Relaxed surfaces of Ti10C12Ta5 (P31m)

Miller indices refer to the conventional cell with roughly a = 5.4 Å, c = 12.3 Å. A slab's termination, or an adsorbate's site, needn't be the most stable one. Unless it was free, the lattice is the bulk crystal's, which may come from another functional.

A (2-1-13) slab (60 C, 25 Ta and 50 Ti atoms), relaxed in r2SCAN with the first 27 atoms held:
135
Lattice="9.2739 0 0 4.637 14.7149 0 0 0 24.4741" pbc="T T F"
Ti 9.274 1.19 11.936
Ta 3.091 1.217 11.954
Ta 6.183 1.217 11.954
Ti 4.637 12.862 12.079
Ti 7.732 12.858 12.084
Ti 10.816 12.858 12.084
C 6.182 14.467 12.064
C 9.274 14.466 12.065
C 12.366 14.467 12.064
Ti 4.637 9.844 12.246
Ti 7.727 9.843 12.248
Ti 10.821 9.843 12.248
C 6.183 11.377 12.182
C 9.274 11.379 12.183
C 12.365 11.377 12.182
C 3.093 8.315 12.318
C 6.181 8.315 12.318
C 9.274 8.316 12.316
C 3.087 5.227 12.439
C 6.187 5.227 12.439
C 9.274 5.231 12.433
Ti 4.637 6.83 12.415
Ti 7.728 6.827 12.413
Ti 10.82 6.827 12.413
Ta 1.546 3.747 12.536
Ta 4.637 3.746 12.538
Ta 7.727 3.747 12.536
C 1.555 2.649 7.543
C 7.719 2.649 7.543
C 4.637 2.66 7.519
Ti 9.274 4.016 7.534
Ta 3.09 4.051 7.582
Ta 6.184 4.051 7.582
Ti 3.093 0.999 7.73
Ti 6.181 0.999 7.73
Ti 9.274 0.993 7.722
C 6.182 14.265 7.678
C 9.274 14.268 7.682
C 12.366 14.265 7.678
C 6.183 11.203 7.818
C 9.274 11.205 7.816
C 12.365 11.203 7.818
C 3.09 8.138 7.871
C 6.184 8.138 7.871
C 9.274 8.137 7.862
Ti 4.637 12.731 7.876
Ti 7.727 12.731 7.878
Ti 10.821 12.731 7.878
Ti 4.637 9.755 7.995
Ti 7.728 9.759 7.993
Ti 10.82 9.759 7.993
Ta 4.637 6.722 8.063
Ta 7.723 6.739 8.065
Ta 10.825 6.739 8.065
Ti 4.637 2.638 9.726
Ta 1.541 2.666 9.74
Ta 7.733 2.666 9.74
C 3.093 1.175 9.811
C 6.181 1.175 9.811
C 9.274 1.172 9.809
C 4.637 12.81 9.938
C 7.728 12.809 9.937
C 10.82 12.809 9.937
Ti 6.178 14.313 9.892
Ti 9.274 14.315 9.884
Ti 12.37 14.313 9.892
Ti 6.183 11.297 10.04
Ti 9.274 11.298 10.04
Ti 12.365 11.297 10.04
C 4.637 9.76 10.066
C 7.73 9.76 10.067
C 10.818 9.76 10.067
C 4.637 6.694 10.173
C 7.723 6.695 10.173
C 10.825 6.695 10.173
Ti 3.092 8.281 10.193
Ti 6.182 8.281 10.193
Ti 9.274 8.286 10.194
Ta 3.091 5.188 10.266
Ta 6.183 5.188 10.266
Ta 9.274 5.192 10.266
Ta 6.181 14.483 14.224
Ti 9.274 14.456 14.205
Ta 12.367 14.483 14.224
Ti 6.174 11.41 14.31
Ti 9.274 11.409 14.303
Ti 12.374 11.41 14.31
C 4.637 13.004 14.318
C 7.728 13.001 14.326
C 10.82 13.001 14.326
C 4.637 9.932 14.43
C 7.729 9.93 14.428
C 10.819 9.93 14.428
Ti 3.091 8.392 14.458
Ti 6.183 8.392 14.458
Ti 9.274 8.393 14.457
Ti 3.091 5.372 14.61
Ti 6.183 5.372 14.61
Ti 9.274 5.375 14.611
C 4.637 6.882 14.562
C 7.729 6.881 14.562
C 10.819 6.881 14.562
C 1.548 3.806 14.693
C 4.637 3.809 14.688
C 7.726 3.806 14.693
Ta 3.094 2.298 14.756
Ta 6.18 2.298 14.756
Ta 9.274 2.298 14.76
Ti 4.637 12.925 16.427
Ta 7.717 12.962 16.424
Ta 10.831 12.962 16.424
Ti 4.637 9.945 16.496
Ti 7.726 9.94 16.497
Ti 10.822 9.94 16.497
Ti 4.637 6.965 16.622
Ti 7.727 6.965 16.621
Ti 10.82 6.965 16.621
C 6.186 11.552 16.594
C 9.274 11.564 16.61
C 12.362 11.552 16.594
C 3.091 8.488 16.675
C 6.183 8.488 16.675
C 9.274 8.489 16.679
Ti 1.547 3.983 16.776
Ti 4.637 3.982 16.776
Ti 7.726 3.983 16.776
C 3.092 5.429 16.822
C 6.182 5.429 16.822
C 9.274 5.427 16.819
Ta 1.563 0.935 16.926
Ta 4.637 0.92 16.92
Ta 7.711 0.935 16.926
C 3.091 2.334 16.996
C 6.183 2.334 16.996
C 9.274 2.326 16.987

A (2-1-14) slab (72 C, 30 Ta and 60 Ti atoms), relaxed in r2SCAN with the first 54 atoms held:
162
Lattice="9.2739 0 0 0 16.3309 0 0 0 26.1029" pbc="T T F"
Ta 1.546 2.645 11.492
Ta 4.637 2.644 11.494
Ta 7.727 2.645 11.492
C 0 4.129 11.593
C 3.087 4.124 11.599
C 6.187 4.124 11.599
Ti 1.546 5.712 11.793
Ti 4.637 5.715 11.796
Ti 7.728 5.712 11.793
C 0 7.201 11.902
C 3.093 7.199 11.903
C 6.181 7.199 11.903
Ti 1.547 8.722 12.044
Ti 4.637 8.724 12.043
Ti 7.727 8.722 12.044
C 0 10.253 12.191
C 3.091 10.251 12.189
C 6.183 10.251 12.189
Ti 1.542 11.732 12.296
Ti 4.637 11.736 12.291
Ti 7.732 11.732 12.296
C 0 13.327 12.498
C 3.092 13.328 12.497
C 6.182 13.328 12.497
Ta 1.546 14.794 12.589
Ti 4.637 14.77 12.568
Ta 7.728 14.794 12.589
Ta 0 0.889 13.515
Ta 3.09 0.89 13.514
Ta 6.183 0.89 13.514
C 1.55 2.369 13.62
C 4.637 2.373 13.615
C 7.724 2.369 13.62
Ti 0 3.96 13.817
Ti 3.091 3.957 13.814
Ti 6.183 3.957 13.814
C 1.544 5.444 13.925
C 4.637 5.445 13.923
C 7.73 5.444 13.925
Ti 0 6.968 14.064
Ti 3.09 6.967 14.066
Ti 6.184 6.967 14.066
C 1.546 8.496 14.211
C 4.637 8.498 14.212
C 7.728 8.496 14.211
Ti 0 9.981 14.312
Ti 3.095 9.976 14.317
Ti 6.179 9.976 14.317
C 1.545 11.572 14.518
C 4.637 11.571 14.519
C 7.729 11.572 14.518
Ti 0 13.015 14.589
Ta 3.091 13.039 14.61
Ta 6.183 13.039 14.61
C 0 7.583 7.507
C 3.091 7.588 7.506
C 6.183 7.588 7.506
Ta 1.548 6.203 7.558
Ta 4.637 6.206 7.558
Ta 7.726 6.203 7.558
Ti 1.546 9.236 7.833
Ti 4.637 9.238 7.833
Ti 7.728 9.236 7.833
C 0 10.671 7.842
C 3.09 10.67 7.841
C 6.184 10.67 7.841
Ti 1.547 12.202 8.113
Ti 4.637 12.204 8.113
Ti 7.727 12.202 8.113
C 0 13.742 8.125
C 3.092 13.739 8.12
C 6.182 13.739 8.12
C 0 0.53 8.397
C 3.084 0.514 8.413
C 6.19 0.514 8.413
Ti 1.545 15.181 8.377
Ti 4.637 15.177 8.366
Ti 7.729 15.181 8.377
Ta 1.547 1.914 8.631
Ti 4.637 1.89 8.587
Ta 7.727 1.914 8.631
Ta 0 4.368 9.464
Ta 3.092 4.382 9.473
Ta 6.182 4.382 9.473
C 1.549 5.891 9.577
C 4.637 5.899 9.578
C 7.725 5.891 9.577
Ti 0 7.471 9.816
Ti 3.093 7.47 9.816
Ti 6.181 7.47 9.816
C 1.545 8.949 9.872
C 4.637 8.95 9.87
C 7.729 8.949 9.872
Ti 0 10.48 10.062
Ti 3.091 10.48 10.064
Ti 6.183 10.48 10.064
C 1.545 11.988 10.163
C 4.637 11.989 10.164
C 7.729 11.988 10.163
Ti 0 13.491 10.315
Ti 3.096 13.488 10.322
Ti 6.178 13.488 10.322
C 1.545 15.064 10.459
C 4.637 15.062 10.457
C 7.729 15.064 10.459
Ti 0 0.195 10.577
Ta 3.095 0.221 10.592
Ta 6.179 0.221 10.592
Ta 1.544 15.455 15.513
Ta 4.637 15.455 15.516
Ta 7.73 15.455 15.513
C 0 0.633 15.653
C 3.089 0.628 15.659
C 6.185 0.628 15.659
Ti 1.546 2.198 15.792
Ti 4.637 2.201 15.795
Ti 7.728 2.198 15.792
C 0 3.705 15.951
C 3.092 3.704 15.952
C 6.182 3.704 15.952
Ti 1.547 5.214 16.048
Ti 4.637 5.214 16.046
Ti 7.727 5.214 16.048
C 3.09 6.744 16.239
C 6.183 6.744 16.239
C 0 6.751 16.247
Ti 1.534 8.231 16.3
Ti 4.637 8.226 16.291
Ti 7.74 8.231 16.3
C 0 9.829 16.548
C 3.097 9.812 16.543
C 6.177 9.812 16.543
Ta 1.54 11.319 16.623
Ti 4.637 11.281 16.59
Ta 7.734 11.319 16.623
Ta 0 13.769 17.486
Ta 3.076 13.774 17.497
Ta 6.198 13.774 17.497
Ti 0 0.514 17.743
Ti 3.091 0.51 17.743
Ti 6.183 0.51 17.743
C 1.55 15.171 17.735
C 4.637 15.167 17.724
C 7.724 15.171 17.735
C 1.545 1.956 17.994
C 4.637 1.955 17.991
C 7.729 1.956 17.994
Ti 0 3.491 18
Ti 3.09 3.489 18
Ti 6.184 3.489 18
C 1.545 5.027 18.266
C 4.637 5.027 18.271
C 7.729 5.027 18.266
Ti 0 6.463 18.278
Ti 3.091 6.457 18.275
Ti 6.183 6.457 18.275
Ta 3.079 9.475 18.546
Ta 6.195 9.475 18.546
C 1.558 8.115 18.595
C 4.637 8.119 18.597
C 7.716 8.115 18.595
Ti 0 9.455 18.554

A (2-1-12) slab (60 C, 25 Ta and 50 Ti atoms), relaxed in r2SCAN with the first 51 atoms held:
135
Lattice="9.2739 0 0 0 13.4422 0 0 0 27.3442" pbc="T T F"
C 0 9.458 11.546
C 3.093 9.457 11.548
C 6.181 9.457 11.548
Ti 1.546 8.006 11.89
Ti 4.637 8.01 11.892
Ti 7.728 8.006 11.89
C 0 6.436 12.176
C 3.087 6.433 12.183
C 6.187 6.433 12.183
Ti 0 2.369 12.361
Ta 3.091 2.399 12.374
Ta 6.183 2.399 12.374
Ta 1.546 4.991 12.526
Ta 4.637 4.99 12.527
Ta 7.727 4.991 12.526
C 1.545 0.972 12.727
C 4.637 0.972 12.728
C 7.729 0.972 12.727
Ti 0 12.834 13.009
Ti 3.095 12.832 13.015
Ti 6.179 12.832 13.015
C 1.546 11.388 13.359
C 4.637 11.39 13.36
C 7.728 11.388 13.359
Ti 0 9.887 13.678
Ti 3.09 9.886 13.68
Ti 6.184 9.886 13.68
C 1.544 8.391 14.004
C 4.637 8.392 14.002
C 7.73 8.391 14.004
Ti 0 6.944 14.348
Ti 3.091 6.94 14.346
Ti 6.183 6.94 14.346
C 1.55 5.367 14.638
C 4.637 5.37 14.632
C 7.724 5.367 14.638
Ta 1.546 1.332 14.83
Ti 4.637 1.303 14.817
Ta 7.728 1.332 14.83
Ta 0 3.924 14.983
Ta 3.09 3.924 14.982
Ta 6.183 3.924 14.982
C 0 13.348 15.184
C 3.092 13.348 15.183
C 6.182 13.348 15.183
Ti 1.542 11.765 15.471
Ti 4.637 11.768 15.465
Ti 7.732 11.765 15.471
C 0 10.324 15.816
C 3.091 10.322 15.815
C 6.183 10.322 15.815
Ti 0 4.271 7.632
C 1.552 3 7.722
C 4.637 2.974 7.731
C 7.722 3 7.722
Ta 3.101 4.294 7.687
Ta 6.173 4.294 7.687
Ti 0 1.436 8.259
Ti 3.094 1.42 8.262
Ti 6.18 1.42 8.262
C 1.546 0.024 8.444
C 4.637 0.02 8.448
C 7.728 0.024 8.444
Ti 0 11.995 8.899
Ti 3.089 11.992 8.903
Ti 6.185 11.992 8.903
C 1.544 10.506 9.09
C 4.637 10.506 9.089
C 7.73 10.506 9.09
Ti 0 9.109 9.513
Ti 3.092 9.113 9.514
Ti 6.182 9.113 9.514
C 1.545 7.531 9.673
C 4.637 7.539 9.671
C 7.729 7.531 9.673
Ti 4.637 3.416 9.948
Ta 1.546 3.461 9.954
Ta 7.728 3.461 9.954
Ta 0 6.134 10.042
Ta 3.089 6.147 10.017
Ta 6.185 6.147 10.017
C 0 1.986 10.289
C 3.09 1.978 10.288
C 6.184 1.978 10.288
Ti 1.539 0.466 10.621
Ti 4.637 0.461 10.617
Ti 7.735 0.466 10.621
C 0 12.429 10.915
C 3.091 12.427 10.918
C 6.183 12.427 10.918
Ti 1.546 10.959 11.271
Ti 4.637 10.96 11.271
Ti 7.728 10.959 11.271
Ti 1.545 8.819 16.092
Ti 4.637 8.818 16.092
Ti 7.729 8.819 16.092
C 3.093 7.35 16.445
C 6.181 7.35 16.445
C 0 7.351 16.444
Ti 1.546 5.868 16.746
Ti 4.637 5.871 16.749
Ti 7.728 5.868 16.746
C 0 4.357 17.075
C 3.089 4.358 17.081
C 6.185 4.358 17.081
Ti 0 0.159 17.316
Ta 3.079 0.179 17.329
Ta 6.195 0.179 17.329
Ta 1.546 2.866 17.421
Ta 4.637 2.871 17.417
Ta 7.728 2.866 17.421
C 1.549 12.242 17.668
C 4.637 12.244 17.669
C 7.725 12.242 17.668
Ti 0 10.677 17.844
Ti 3.09 10.666 17.846
Ti 6.184 10.666 17.846
C 1.546 9.274 18.266
C 4.637 9.275 18.267
C 7.728 9.274 18.266
Ti 0 7.79 18.459
Ti 3.091 7.785 18.46
Ti 6.183 7.785 18.46
C 1.546 6.322 18.914
C 4.637 6.321 18.912
C 7.728 6.322 18.914
Ti 0 4.918 19.112
Ti 3.092 4.911 19.112
Ti 6.182 4.911 19.112
C 4.637 3.367 19.648
Ta 0 2.044 19.71
Ta 3.087 2.031 19.709
Ta 6.187 2.031 19.709
C 1.543 3.372 19.664
C 7.731 3.372 19.664
